Relaxed structures from a DFT study of the ligand transfer O* + BBr3 → O-BBr2* + Br*, which hands Br to a top Hf atom (originally bonded to 6 O) on bare monoclinic HfO2(-111)

They can include metastable forms and reference structures, such as a clean host or a free molecule. Learned potentials proposed many of the starting structures, and made any amorphous part.

A slab (BBr3Hf36O72), relaxed in r2SCAN+rVV10 with the first 36 atoms held:
112
Lattice="11.8704 0 0 -4.9449 11.0328 0 0 0 25" pbc="T T F"
O 7.925 3.174 6
O 2.319 6.852 6
O -3.286 10.529 6
O 10.59 0.415 6.448
O 4.985 4.093 6.448
O -0.62 7.771 6.448
O 4.385 0.5 6.553
O -1.22 4.177 6.553
O 5.045 7.855 6.553
O 8.164 0.628 6.949
Hf 9.442 2.306 6.904
O 2.559 4.306 6.949
Hf 3.837 5.984 6.904
O -3.046 7.983 6.949
Hf -1.768 9.662 6.904
O 1.771 1.988 7.136
O 8.036 5.665 7.136
O 2.431 9.343 7.136
Hf 3.791 2.556 7.16
Hf -1.815 6.234 7.16
Hf 4.451 9.911 7.16
Hf 6.25 0.095 7.445
Hf 0.579 0.316 7.425
Hf 0.645 3.773 7.445
Hf 6.844 3.994 7.425
Hf 6.91 7.45 7.445
Hf 1.239 7.671 7.425
O 5.826 2.099 7.943
O 0.221 5.776 7.943
O 6.486 9.454 7.943
O -0.571 2.208 8.154
O 5.695 5.886 8.154
O 0.089 9.564 8.154
O 8.513 3.061 8.492
O 2.908 6.738 8.492
O -2.697 10.416 8.492
O 3.732 2.894 9.133
O -1.874 6.551 9.127
O 4.396 10.245 9.131
O 6.637 0.177 9.5
O 1.031 3.849 9.505
O 7.292 7.538 9.492
O 0.231 0.271 9.734
O 6.49 3.938 9.73
O 0.887 7.616 9.731
Hf 5.481 2.027 10.031
Hf -0.106 5.7 10.042
Hf 6.14 9.377 10.033
O 4.221 0.428 10.205
O 4.866 7.789 10.203
Hf -0.298 2.242 10.308
O -1.38 4.103 10.251
Hf 5.983 5.921 10.265
Hf 0.379 9.591 10.276
Hf 8.535 3.53 10.492
Hf 2.923 7.2 10.517
O -1.573 9.033 10.545
Hf -2.668 10.876 10.47
O 9.631 1.667 10.555
O 4.048 5.35 10.573
Hf 8.37 0.069 10.744
Hf -2.84 7.438 10.729
Hf 2.77 3.784 10.752
O 8.033 5.507 11.034
O 2.425 9.182 11.047
O 1.779 1.833 11.05
O 7.222 1.919 11.281
O 1.619 5.591 11.291
O -3.989 9.283 11.271
O 4.515 2.888 11.64
O -1.082 6.619 11.61
O 5.189 10.258 11.644
O 6.029 6.448 12.252
O 0.388 10.028 12.295
O -0.281 2.583 12.354
O 8.854 3.551 12.623
O -2.389 10.927 12.594
O 3.175 7.227 12.651
O 2.415 3.659 12.842
O -3.176 7.374 12.808
O 3.076 11.013 12.826
Hf 1.503 1.694 13.21
Hf 7.608 1.974 13.331
Hf 7.649 5.479 13.325
Hf -3.602 9.357 13.334
Hf 1.997 5.639 13.442
Hf 2.072 9.101 13.353
Hf 4.484 3.222 13.609
O 6.507 3.778 13.588
O 0.001 5.075 13.615
Hf -1.145 6.893 13.581
Hf 5.135 10.579 13.617
O 0.25 0.128 13.693
O 0.868 7.421 13.705
Hf 5.074 7.153 13.847
O 6.366 8.839 13.819
O 5.715 1.458 13.853
Hf -1.308 3.517 13.87
Hf -0.511 10.8 13.895
O 4.016 5.255 14.07
O 9.487 1.569 14.199
O -1.737 8.968 14.211
O 3.278 1.655 14.286
O -2.373 5.392 14.261
O 3.94 9.034 14.308
O 0.475 2.636 14.806
O 6.598 6.295 14.753
O 1.005 9.939 14.781
B 0.616 3.014 16.106
Br 1.849 4.832 16.193
Br -1.307 3.678 16.694
Br 1.375 1.741 17.401

A slab (BBr3Hf36O72), relaxed in r2SCAN+rVV10 with the first 36 atoms held:
112
Lattice="11.8704 0 0 -4.9449 11.0328 0 0 0 25" pbc="T T F"
O 7.925 3.174 6
O 2.319 6.852 6
O -3.286 10.529 6
O 10.59 0.415 6.448
O 4.985 4.093 6.448
O -0.62 7.771 6.448
O 4.385 0.5 6.553
O -1.22 4.177 6.553
O 5.045 7.855 6.553
O 8.164 0.628 6.949
Hf 9.442 2.306 6.904
O 2.559 4.306 6.949
Hf 3.837 5.984 6.904
O -3.046 7.983 6.949
Hf -1.768 9.662 6.904
O 1.771 1.988 7.136
O 8.036 5.665 7.136
O 2.431 9.343 7.136
Hf 3.791 2.556 7.16
Hf -1.815 6.234 7.16
Hf 4.451 9.911 7.16
Hf 6.25 0.095 7.445
Hf 0.579 0.316 7.425
Hf 0.645 3.773 7.445
Hf 6.844 3.994 7.425
Hf 6.91 7.45 7.445
Hf 1.239 7.671 7.425
O 5.826 2.099 7.943
O 0.221 5.776 7.943
O 6.486 9.454 7.943
O -0.571 2.208 8.154
O 5.695 5.886 8.154
O 0.089 9.564 8.154
O 8.513 3.061 8.492
O 2.908 6.738 8.492
O -2.697 10.416 8.492
O 3.738 2.894 9.13
O -1.866 6.564 9.128
O 4.397 10.261 9.131
O 6.642 0.183 9.501
O 1.032 3.858 9.502
O 7.295 7.537 9.494
O 0.227 0.274 9.738
O 6.488 3.939 9.732
O 0.887 7.618 9.733
Hf 5.487 2.021 10.031
Hf -0.114 5.703 10.033
Hf 6.133 9.392 10.048
O 4.217 0.429 10.187
O -1.392 4.11 10.204
O 4.87 7.786 10.18
Hf -0.299 2.252 10.306
Hf 5.982 5.926 10.266
Hf 0.384 9.599 10.275
Hf 8.534 3.542 10.49
Hf 2.935 7.22 10.502
Hf -2.666 10.874 10.473
O 9.642 1.682 10.594
O 4.042 5.351 10.574
O -1.56 9.023 10.563
Hf 2.778 3.774 10.733
Hf -2.839 7.434 10.729
Hf 8.388 0.066 10.765
O 1.776 1.832 11.033
O 8.021 5.519 11.028
O 2.424 9.191 11.042
O 7.224 1.924 11.281
O 1.617 5.595 11.282
O -3.976 9.273 11.254
O 4.51 2.878 11.645
O -1.083 6.565 11.642
O 5.155 10.222 11.656
O -0.231 2.748 12.331
O 6.001 6.431 12.267
O 0.404 10.077 12.283
O 8.834 3.604 12.623
O 3.214 7.24 12.619
O -2.351 10.932 12.593
O 2.421 3.668 12.825
O -3.185 7.375 12.805
O 3.071 11.025 12.855
Hf 1.494 1.705 13.185
Hf 7.591 2.005 13.316
Hf 7.645 5.488 13.323
Hf 1.996 5.669 13.338
Hf 2.086 9.13 13.348
Hf -3.613 9.358 13.309
O 0.223 0.131 13.388
Hf 4.458 3.228 13.619
O 6.473 3.8 13.578
Hf -1.137 6.922 13.607
O 0.877 7.451 13.626
Hf 5.132 10.607 13.695
O 6.374 8.834 13.828
O 5.697 1.481 13.871
Hf -1.307 3.535 13.882
O 0.095 5.106 13.88
Hf 5.069 7.175 13.87
Hf -0.51 10.815 13.885
O 9.483 1.63 14.103
O 3.866 5.269 14.207
O -1.729 8.956 14.193
O 3.255 1.669 14.285
O -2.354 5.405 14.257
O 3.933 9.019 14.322
O 0.346 2.409 14.825
O 6.579 6.281 14.761
O 0.997 9.935 14.774
B 0.079 2.083 16.129
Br 11.108 0.091 16.352
Br -1.519 3.408 16.668
Br 1.551 2.222 17.435

A slab (BBr3Hf36O72), relaxed in r2SCAN+rVV10 with the first 36 atoms held:
112
Lattice="11.8704 0 0 -4.9449 11.0328 0 0 0 25" pbc="T T F"
O 7.925 3.174 6
O 2.319 6.852 6
O -3.286 10.529 6
O 10.59 0.415 6.448
O 4.985 4.093 6.448
O -0.62 7.771 6.448
O 4.385 0.5 6.553
O -1.22 4.177 6.553
O 5.045 7.855 6.553
O 8.164 0.628 6.949
Hf 9.442 2.306 6.904
O 2.559 4.306 6.949
Hf 3.837 5.984 6.904
O -3.046 7.983 6.949
Hf -1.768 9.662 6.904
O 1.771 1.988 7.136
O 8.036 5.665 7.136
O 2.431 9.343 7.136
Hf 3.791 2.556 7.16
Hf -1.815 6.234 7.16
Hf 4.451 9.911 7.16
Hf 6.25 0.095 7.445
Hf 0.579 0.316 7.425
Hf 0.645 3.773 7.445
Hf 6.844 3.994 7.425
Hf 6.91 7.45 7.445
Hf 1.239 7.671 7.425
O 5.826 2.099 7.943
O 0.221 5.776 7.943
O 6.486 9.454 7.943
O -0.571 2.208 8.154
O 5.695 5.886 8.154
O 0.089 9.564 8.154
O 8.513 3.061 8.492
O 2.908 6.738 8.492
O -2.697 10.416 8.492
O 3.735 2.902 9.124
O -1.869 6.56 9.128
O 4.393 10.259 9.134
O 6.643 0.176 9.501
O 1.029 3.854 9.502
O 7.296 7.541 9.493
O 0.23 0.274 9.731
O 6.484 3.939 9.733
O 0.894 7.624 9.73
Hf 5.498 2.02 10.04
Hf -0.114 5.701 10.034
Hf 6.137 9.385 10.026
O 4.222 0.422 10.178
O -1.386 4.106 10.243
O 4.869 7.788 10.18
Hf -0.305 2.251 10.3
Hf 5.99 5.923 10.276
Hf 0.38 9.597 10.276
Hf 8.515 3.524 10.501
Hf 2.934 7.221 10.507
Hf -2.661 10.873 10.462
O 9.642 1.674 10.568
O 4.054 5.35 10.601
O -1.569 9.031 10.558
Hf 2.774 3.779 10.727
Hf -2.844 7.433 10.734
Hf 8.361 0.095 10.773
O 1.768 1.828 11.045
O 8.039 5.51 11.031
O 2.427 9.196 11.06
O 7.228 1.922 11.29
O 1.621 5.602 11.283
O -3.984 9.289 11.271
O 4.451 2.824 11.616
O -1.069 6.611 11.614
O 5.18 10.244 11.637
O 6.056 6.503 12.253
O 0.395 10.058 12.295
O -0.233 2.663 12.354
O 8.871 3.57 12.626
O 3.2 7.242 12.626
O -2.36 10.952 12.585
O 2.416 3.668 12.831
O -3.167 7.373 12.814
O 8.008 0.012 12.866
Hf 1.516 1.695 13.175
O 6.428 3.829 13.275
Hf 7.659 5.472 13.35
Hf -3.578 9.36 13.327
Hf 7.631 2.02 13.449
Hf 2 5.663 13.369
Hf 2.093 9.132 13.355
Hf 4.482 3.249 13.568
Hf -1.117 6.918 13.577
Hf 5.17 10.566 13.598
O 0.292 0.134 13.675
O 0.049 5.083 13.698
O 0.9 7.44 13.712
Hf -1.336 3.512 13.842
Hf 5.082 7.163 13.846
O 5.698 1.512 13.871
O 6.409 8.831 13.861
Hf -0.494 10.833 13.894
O 9.701 1.507 13.997
O 3.949 5.271 14.125
O -1.717 8.986 14.205
O 3.241 1.687 14.316
O -2.308 5.429 14.253
O 3.952 9.025 14.309
O 6.569 6.251 14.763
O 1.011 9.965 14.782
O 0.421 2.649 14.926
Br 8.199 3.18 15.855
B 1.044 2.889 16.059
Br 1.764 4.691 16.434
Br 1.31 1.575 17.428

A slab (BBr3Hf36O72), relaxed in r2SCAN+rVV10 with the first 36 atoms held:
112
Lattice="11.8704 0 0 -4.9449 11.0328 0 0 0 25" pbc="T T F"
O 7.925 3.174 6
O 2.319 6.852 6
O -3.286 10.529 6
O 10.59 0.415 6.448
O 4.985 4.093 6.448
O -0.62 7.771 6.448
O 4.385 0.5 6.553
O -1.22 4.177 6.553
O 5.045 7.855 6.553
O 8.164 0.628 6.949
Hf 9.442 2.306 6.904
O 2.559 4.306 6.949
Hf 3.837 5.984 6.904
O -3.046 7.983 6.949
Hf -1.768 9.662 6.904
O 1.771 1.988 7.136
O 8.036 5.665 7.136
O 2.431 9.343 7.136
Hf 3.791 2.556 7.16
Hf -1.815 6.234 7.16
Hf 4.451 9.911 7.16
Hf 6.25 0.095 7.445
Hf 0.579 0.316 7.425
Hf 0.645 3.773 7.445
Hf 6.844 3.994 7.425
Hf 6.91 7.45 7.445
Hf 1.239 7.671 7.425
O 5.826 2.099 7.943
O 0.221 5.776 7.943
O 6.486 9.454 7.943
O -0.571 2.208 8.154
O 5.695 5.886 8.154
O 0.089 9.564 8.154
O 8.513 3.061 8.492
O 2.908 6.738 8.492
O -2.697 10.416 8.492
O 3.738 2.903 9.123
O -1.864 6.568 9.128
O 4.394 10.269 9.135
O 6.646 0.18 9.503
O 1.03 3.856 9.499
O 7.298 7.542 9.493
O 0.229 0.277 9.734
O 6.482 3.939 9.734
O 0.893 7.624 9.732
Hf 5.5 2.018 10.041
Hf -0.115 5.701 10.03
Hf 6.132 9.392 10.033
O 4.219 0.423 10.164
O -1.394 4.109 10.214
O 4.869 7.788 10.165
Hf -0.306 2.258 10.297
Hf 5.989 5.928 10.275
Hf 0.384 9.6 10.275
Hf 8.514 3.53 10.498
Hf 2.938 7.229 10.503
Hf -2.659 10.874 10.463
O 9.649 1.681 10.586
O 4.053 5.351 10.603
O -1.561 9.025 10.571
Hf 2.78 3.777 10.718
Hf -2.842 7.431 10.731
Hf 8.369 0.094 10.783
O 1.765 1.83 11.04
O 8.03 5.517 11.024
O 2.428 9.199 11.054
O 7.23 1.926 11.292
O 1.619 5.601 11.275
O -3.978 9.285 11.258
O 4.451 2.82 11.622
O -1.071 6.573 11.634
O 5.162 10.223 11.651
O -0.203 2.768 12.341
O 6.043 6.505 12.258
O 0.408 10.093 12.283
O 8.855 3.602 12.621
O 3.227 7.25 12.615
O -2.34 10.955 12.58
O 2.424 3.675 12.821
O -3.171 7.377 12.807
O 7.999 0.015 12.877
Hf 1.517 1.712 13.161
O 6.409 3.841 13.288
Hf 7.654 5.479 13.34
Hf 2.001 5.674 13.33
Hf 2.101 9.146 13.349
Hf -3.583 9.36 13.306
Hf 7.626 2.038 13.435
O 0.277 0.142 13.504
Hf 4.467 3.25 13.581
Hf -1.114 6.94 13.592
O 0.897 7.46 13.631
Hf 5.166 10.585 13.634
Hf -1.335 3.526 13.84
O 5.691 1.522 13.886
O 9.684 1.547 13.907
O 0.117 5.096 13.899
Hf 5.08 7.178 13.858
O 6.416 8.837 13.873
Hf -0.492 10.843 13.881
O 3.873 5.278 14.195
O -2.301 5.435 14.227
O -1.717 8.979 14.196
O 3.229 1.681 14.31
O 3.949 9.024 14.321
O 6.561 6.247 14.763
O 1.003 9.956 14.776
O 0.294 2.474 14.954
Br 8.244 3.173 15.852
B 0.306 1.886 16.134
Br 11.129 0.248 16.521
Br 1.358 2.534 17.6

A slab (BBr3Hf36O72), relaxed in r2SCAN+rVV10 with the first 36 atoms held:
112
Lattice="11.8704 0 0 -4.9449 11.0328 0 0 0 25" pbc="T T F"
O 7.925 3.174 6
O 2.319 6.852 6
O -3.286 10.529 6
O 10.59 0.415 6.448
O 4.985 4.093 6.448
O -0.62 7.771 6.448
O 4.385 0.5 6.553
O -1.22 4.177 6.553
O 5.045 7.855 6.553
O 8.164 0.628 6.949
Hf 9.442 2.306 6.904
O 2.559 4.306 6.949
Hf 3.837 5.984 6.904
O -3.046 7.983 6.949
Hf -1.768 9.662 6.904
O 1.771 1.988 7.136
O 8.036 5.665 7.136
O 2.431 9.343 7.136
Hf 3.791 2.556 7.16
Hf -1.815 6.234 7.16
Hf 4.451 9.911 7.16
Hf 6.25 0.095 7.445
Hf 0.579 0.316 7.425
Hf 0.645 3.773 7.445
Hf 6.844 3.994 7.425
Hf 6.91 7.45 7.445
Hf 1.239 7.671 7.425
O 5.826 2.099 7.943
O 0.221 5.776 7.943
O 6.486 9.454 7.943
O -0.571 2.208 8.154
O 5.695 5.886 8.154
O 0.089 9.564 8.154
O 8.513 3.061 8.492
O 2.908 6.738 8.492
O -2.697 10.416 8.492
O 3.734 2.891 9.131
O -1.876 6.542 9.128
O 4.394 10.245 9.129
O 6.637 0.18 9.501
O 1.028 3.853 9.508
O 7.293 7.537 9.493
O 0.229 0.275 9.736
O 6.491 3.937 9.732
O 0.886 7.614 9.727
Hf 5.485 2.024 10.032
Hf -0.11 5.701 10.038
Hf 6.141 9.381 10.03
O 4.223 0.426 10.206
O 4.87 7.788 10.201
Hf -0.302 2.248 10.331
O -1.379 4.102 10.266
Hf 5.984 5.919 10.266
Hf 0.378 9.589 10.275
Hf 8.536 3.528 10.501
Hf 2.928 7.207 10.509
O -1.576 9.031 10.537
Hf -2.668 10.874 10.465
O 9.629 1.669 10.56
O 4.046 5.348 10.569
Hf 8.368 0.069 10.745
Hf 2.773 3.781 10.742
Hf -2.841 7.439 10.729
O 1.782 1.831 11.042
O 8.032 5.505 11.038
O 2.421 9.18 11.037
O 7.225 1.923 11.288
O 1.618 5.593 11.293
O -3.989 9.29 11.265
O 4.512 2.883 11.636
O -1.072 6.625 11.609
O 5.183 10.255 11.636
O 6.013 6.427 12.258
O 0.377 10.009 12.296
O -0.27 2.573 12.383
O 3.181 7.225 12.638
O -2.385 10.931 12.589
O 8.849 3.558 12.655
O 2.419 3.655 12.831
O -3.184 7.383 12.795
O 3.046 10.995 12.816
Hf 1.496 1.685 13.183
Hf 7.614 1.967 13.339
Hf 7.645 5.474 13.328
Hf -3.604 9.356 13.331
Hf 1.989 5.642 13.4
Hf 2.074 9.102 13.355
Hf 4.482 3.218 13.604
O 6.493 3.775 13.579
Hf -1.139 6.913 13.577
Hf 5.133 10.57 13.607
O 0.258 0.121 13.706
O 0.015 5.076 13.668
O 0.883 7.417 13.723
O 5.706 1.456 13.845
O 6.368 8.822 13.81
Hf -1.336 3.537 13.95
Hf 5.069 7.149 13.854
Hf -0.511 10.801 13.894
O 9.516 1.507 14.104
O 3.958 5.251 14.125
O -2.363 5.437 14.219
O -1.74 8.97 14.211
O 3.268 1.662 14.299
O 3.936 9.025 14.312
O 6.583 6.283 14.757
O 1.001 9.94 14.782
O 0.554 2.655 14.85
B 1.017 2.952 16.049
Br 1.741 4.785 16.368
Br 9.921 3.481 16.515
Br 1.34 1.685 17.444

A slab (BBr3Hf36O72), relaxed in r2SCAN+rVV10 with the first 36 atoms held:
112
Lattice="11.8704 0 0 -4.9449 11.0328 0 0 0 25" pbc="T T F"
O 7.925 3.174 6
O 2.319 6.852 6
O -3.286 10.529 6
O 10.59 0.415 6.448
O 4.985 4.093 6.448
O -0.62 7.771 6.448
O 4.385 0.5 6.553
O -1.22 4.177 6.553
O 5.045 7.855 6.553
O 8.164 0.628 6.949
Hf 9.442 2.306 6.904
O 2.559 4.306 6.949
Hf 3.837 5.984 6.904
O -3.046 7.983 6.949
Hf -1.768 9.662 6.904
O 1.771 1.988 7.136
O 8.036 5.665 7.136
O 2.431 9.343 7.136
Hf 3.791 2.556 7.16
Hf -1.815 6.234 7.16
Hf 4.451 9.911 7.16
Hf 6.25 0.095 7.445
Hf 0.579 0.316 7.425
Hf 0.645 3.773 7.445
Hf 6.844 3.994 7.425
Hf 6.91 7.45 7.445
Hf 1.239 7.671 7.425
O 5.826 2.099 7.943
O 0.221 5.776 7.943
O 6.486 9.454 7.943
O -0.571 2.208 8.154
O 5.695 5.886 8.154
O 0.089 9.564 8.154
O 8.513 3.061 8.492
O 2.908 6.738 8.492
O -2.697 10.416 8.492
O 3.738 2.903 9.123
O -1.864 6.568 9.128
O 4.395 10.269 9.135
O 6.646 0.18 9.503
O 1.03 3.856 9.499
O 7.298 7.542 9.493
O 0.229 0.277 9.734
O 6.483 3.939 9.734
O 0.893 7.624 9.732
Hf 5.501 2.018 10.041
Hf -0.116 5.701 10.03
Hf 6.132 9.392 10.033
O 4.219 0.423 10.165
O -1.394 4.109 10.214
O 4.869 7.788 10.165
Hf -0.306 2.258 10.297
Hf 5.989 5.927 10.275
Hf 0.384 9.6 10.275
Hf 8.515 3.53 10.499
Hf 2.938 7.229 10.503
Hf -2.659 10.873 10.463
O 9.649 1.68 10.586
O 4.053 5.351 10.603
O -1.561 9.025 10.571
Hf 2.78 3.777 10.718
Hf -2.842 7.431 10.731
Hf 8.369 0.094 10.783
O 1.765 1.83 11.04
O 8.031 5.517 11.024
O 2.428 9.199 11.055
O 7.23 1.926 11.292
O 1.619 5.601 11.275
O -3.978 9.285 11.258
O 4.451 2.82 11.623
O -1.07 6.574 11.634
O 5.163 10.223 11.651
O -0.204 2.766 12.341
O 6.043 6.505 12.258
O 0.408 10.092 12.283
O 8.855 3.603 12.621
O 3.227 7.249 12.614
O -2.339 10.955 12.58
O 2.424 3.674 12.82
O -3.172 7.377 12.807
O 7.999 0.015 12.877
Hf 1.517 1.712 13.161
O 6.409 3.841 13.289
Hf 7.654 5.479 13.34
Hf 2 5.674 13.33
Hf 2.101 9.146 13.349
Hf -3.583 9.359 13.306
Hf 7.625 2.038 13.434
O 0.278 0.141 13.505
Hf 4.467 3.25 13.581
Hf -1.113 6.939 13.592
O 0.898 7.46 13.633
Hf 5.166 10.585 13.635
Hf -1.336 3.526 13.841
O 5.691 1.522 13.885
O 9.684 1.546 13.905
O 0.117 5.096 13.898
Hf 5.08 7.178 13.859
O 6.416 8.836 13.873
Hf -0.493 10.842 13.882
O 3.872 5.277 14.196
O -2.301 5.435 14.228
O -1.717 8.979 14.196
O 3.229 1.68 14.31
O 3.949 9.024 14.321
O 6.561 6.246 14.763
O 1.004 9.956 14.776
O 0.296 2.475 14.952
Br 8.249 3.172 15.853
B 0.309 1.887 16.133
Br 11.131 0.251 16.522
Br 1.365 2.537 17.595

A slab (BBr3Hf36O72), relaxed in r2SCAN+rVV10 with the first 36 atoms held:
112
Lattice="11.8704 0 0 -4.9449 11.0328 0 0 0 25" pbc="T T F"
O 7.925 3.174 6
O 2.319 6.852 6
O -3.286 10.529 6
O 10.59 0.415 6.448
O 4.985 4.093 6.448
O -0.62 7.771 6.448
O 4.385 0.5 6.553
O -1.22 4.177 6.553
O 5.045 7.855 6.553
O 8.164 0.628 6.949
Hf 9.442 2.306 6.904
O 2.559 4.306 6.949
Hf 3.837 5.984 6.904
O -3.046 7.983 6.949
Hf -1.768 9.662 6.904
O 1.771 1.988 7.136
O 8.036 5.665 7.136
O 2.431 9.343 7.136
Hf 3.791 2.556 7.16
Hf -1.815 6.234 7.16
Hf 4.451 9.911 7.16
Hf 6.25 0.095 7.445
Hf 0.579 0.316 7.425
Hf 0.645 3.773 7.445
Hf 6.844 3.994 7.425
Hf 6.91 7.45 7.445
Hf 1.239 7.671 7.425
O 5.826 2.099 7.943
O 0.221 5.776 7.943
O 6.486 9.454 7.943
O -0.571 2.208 8.154
O 5.695 5.886 8.154
O 0.089 9.564 8.154
O 8.513 3.061 8.492
O 2.908 6.738 8.492
O -2.697 10.416 8.492
O 3.734 2.891 9.131
O -1.876 6.542 9.128
O 4.394 10.244 9.129
O 6.637 0.179 9.501
O 1.028 3.853 9.508
O 7.293 7.537 9.493
O 0.229 0.275 9.736
O 6.491 3.937 9.732
O 0.886 7.614 9.727
Hf 5.485 2.024 10.032
Hf -0.11 5.701 10.038
Hf 6.141 9.381 10.03
O 4.223 0.426 10.206
O 4.87 7.788 10.202
Hf -0.302 2.247 10.331
O -1.379 4.102 10.266
Hf 5.984 5.919 10.266
Hf 0.378 9.589 10.275
Hf 8.535 3.528 10.5
Hf 2.928 7.206 10.509
O -1.576 9.031 10.537
Hf -2.668 10.874 10.465
O 9.629 1.669 10.56
O 4.046 5.348 10.568
Hf 8.368 0.069 10.745
Hf 2.773 3.781 10.743
Hf -2.841 7.439 10.729
O 1.782 1.831 11.042
O 8.032 5.505 11.038
O 2.421 9.179 11.038
O 7.225 1.923 11.288
O 1.619 5.593 11.293
O -3.989 9.29 11.266
O 4.512 2.883 11.636
O -1.072 6.626 11.608
O 5.184 10.256 11.636
O 6.013 6.427 12.258
O 0.377 10.009 12.296
O -0.27 2.572 12.383
O 3.181 7.225 12.638
O -2.385 10.931 12.589
O 8.849 3.558 12.654
O 2.419 3.655 12.831
O -3.184 7.383 12.795
O 3.047 10.995 12.816
Hf 1.496 1.685 13.184
Hf 7.614 1.967 13.338
Hf 7.646 5.474 13.327
Hf -3.604 9.356 13.331
Hf 1.989 5.641 13.401
Hf 2.074 9.101 13.354
Hf 4.482 3.218 13.605
O 6.493 3.775 13.579
Hf -1.14 6.912 13.576
Hf 5.133 10.571 13.608
O 0.258 0.122 13.707
O 0.014 5.076 13.664
O 0.883 7.417 13.722
O 5.706 1.455 13.845
O 6.368 8.822 13.809
Hf -1.336 3.537 13.949
Hf 5.069 7.148 13.854
Hf -0.511 10.801 13.893
O 9.515 1.508 14.106
O 3.958 5.251 14.125
O -2.363 5.436 14.22
O -1.74 8.97 14.211
O 3.268 1.662 14.3
O 3.936 9.025 14.312
O 0.554 2.657 14.849
O 6.584 6.283 14.757
O 1.002 9.939 14.782
B 1.008 2.96 16.05
Br 1.736 4.795 16.363
Br 9.936 3.487 16.521
Br 1.331 1.699 17.448
